Relaxed structures: Al0.875Ga0.125As/In0.0625Al0.9375As on GaP0.625Sb0.375(001)

Each layer is strained to the substrate's lattice, and an alloy is one quasirandom cell.

Bulk Al0.875Ga0.125As, strained in its (001) plane (Al0.875Ga0.125As), relaxed in r2SCAN+rVV10:
{"group": "C2", "cell": {"a": 11.376, "b": 11.376, "c": 11.283, "beta": 90.0}, "sites": [["Al", "4c", 0.1248, 0.375, 0.6247], ["Al", "4c", 0.1249, 0.8749, 0.125], ["Al", "4c", 0.1249, 0.6252, 0.875], ["Al", "4c", 0.125, 0.1249, 0.875], ["Al", "4c", 0.125, 0.1251, 0.375], ["Al", "4c", 0.1251, 0.3751, 0.1251], ["Al", "4c", 0.1252, 0.875, 0.6252], ["As", "2a", 0, 0.2501, 0], ["As", "2a", 0, 0.75, 0], ["As", "2b", 0, 0.25, 0.5], ["As", "2b", 0, 0.7503, 0.5], ["As", "4c", 0.0001, 0, 0.2501], ["As", "4c", 0.0001, 0.4999, 0.7502], ["As", "4c", 0.2498, 0.9999, 0.4999], ["As", "4c", 0.2499, 0.2502, 0.75], ["As", "4c", 0.2499, 0.4999, 0.9999], ["As", "4c", 0.2499, 0.25, 0.2499], ["Ga", "4c", 0.1249, 0.6249, 0.3751]]}

A superlattice of the two layers (43 Al, 48 As, 3 Ga and 2 In atoms), relaxed in r2SCAN:
96
Lattice="8.0441 0 0 0 8.0441 0 0 0 34.0047" pbc="T T T"
Al 0 0 0.69
Al 4.022 0 0.704
Al 0 4.022 0.696
Ga 4.022 4.022 0.736
As 2.008 0 2.108
As 6.036 0 2.108
As 1.998 4.022 2.126
As 6.046 4.022 2.125
Al 2.009 2.008 3.525
Al 6.035 2.007 3.523
Al 2.009 6.037 3.523
Al 6.035 6.037 3.523
As 4.023 2.01 4.931
As 8.043 2.01 4.935
As 0 6.034 4.933
As 4.022 6.034 4.93
Al 0 4.024 6.341
Al 4.021 4.024 6.34
Al 0.001 8.043 6.341
Al 4.022 8.043 6.34
As 2.011 0 7.748
As 6.034 0.004 7.746
As 2.01 4.021 7.75
As 6.033 4.019 7.748
Al 2.007 2.01 9.158
Al 6.036 2.01 9.161
Al 2.007 6.034 9.154
Ga 6.034 6.035 9.157
As 0 2.008 10.573
As 4.021 1.999 10.557
As 0.002 6.036 10.575
As 4.018 6.045 10.559
Ga 4.023 4.022 11.944
Al 4.024 0.001 11.985
Al 8.042 0 11.99
Al 8.042 4.022 11.976
As 6.03 0 13.403
As 2.028 4.023 13.366
As 6.015 4.022 13.368
As 2.014 8.043 13.401
Al 2.033 2.027 14.79
Al 6.01 2.027 14.792
Al 2.033 6.017 14.792
Al 6.01 6.017 14.792
As 0 2.114 16.144
As 0 5.93 16.145
As 4.022 2.012 16.241
As 4.022 6.032 16.241
In 0 0 17.657
Al 4.022 0 17.66
Al 0 4.022 17.655
Al 4.022 4.022 17.661
As 2.01 4.022 19.079
As 6.034 4.022 19.079
As 2.108 0 19.166
As 5.936 0 19.166
Al 2.025 2.028 20.524
Al 6.02 2.028 20.524
Al 2.025 6.016 20.524
Al 6.02 6.016 20.524
As 0 2.012 21.922
As 4.022 2.022 21.945
As 0 6.032 21.922
As 4.022 6.021 21.945
Al 0 0 23.341
Al 4.022 0 23.345
Al 0 4.022 23.34
Al 4.022 4.022 23.344
As 2.021 4.022 24.742
As 6.023 4.022 24.742
As 2.011 0 24.762
As 6.033 0 24.762
Al 2.027 2.023 26.161
Al 6.017 2.023 26.161
Al 2.027 6.021 26.161
Al 6.017 6.021 26.161
As 0 2.106 27.521
As 0 5.938 27.521
As 4.022 2.009 27.605
As 4.022 6.035 27.605
In 0 0 29.034
Al 4.022 0 29.028
Al 0 4.022 29.025
Al 4.022 4.022 29.023
As 2.012 4.022 30.444
As 6.032 4.022 30.444
As 2.113 0 30.541
As 5.931 0 30.541
Al 2.027 2.034 31.893
Al 6.017 2.034 31.893
Al 2.027 6.01 31.894
Al 6.017 6.01 31.894
As 0 2.014 33.283
As 4.022 2.029 33.318
As 0 6.03 33.283
As 4.022 6.015 33.319
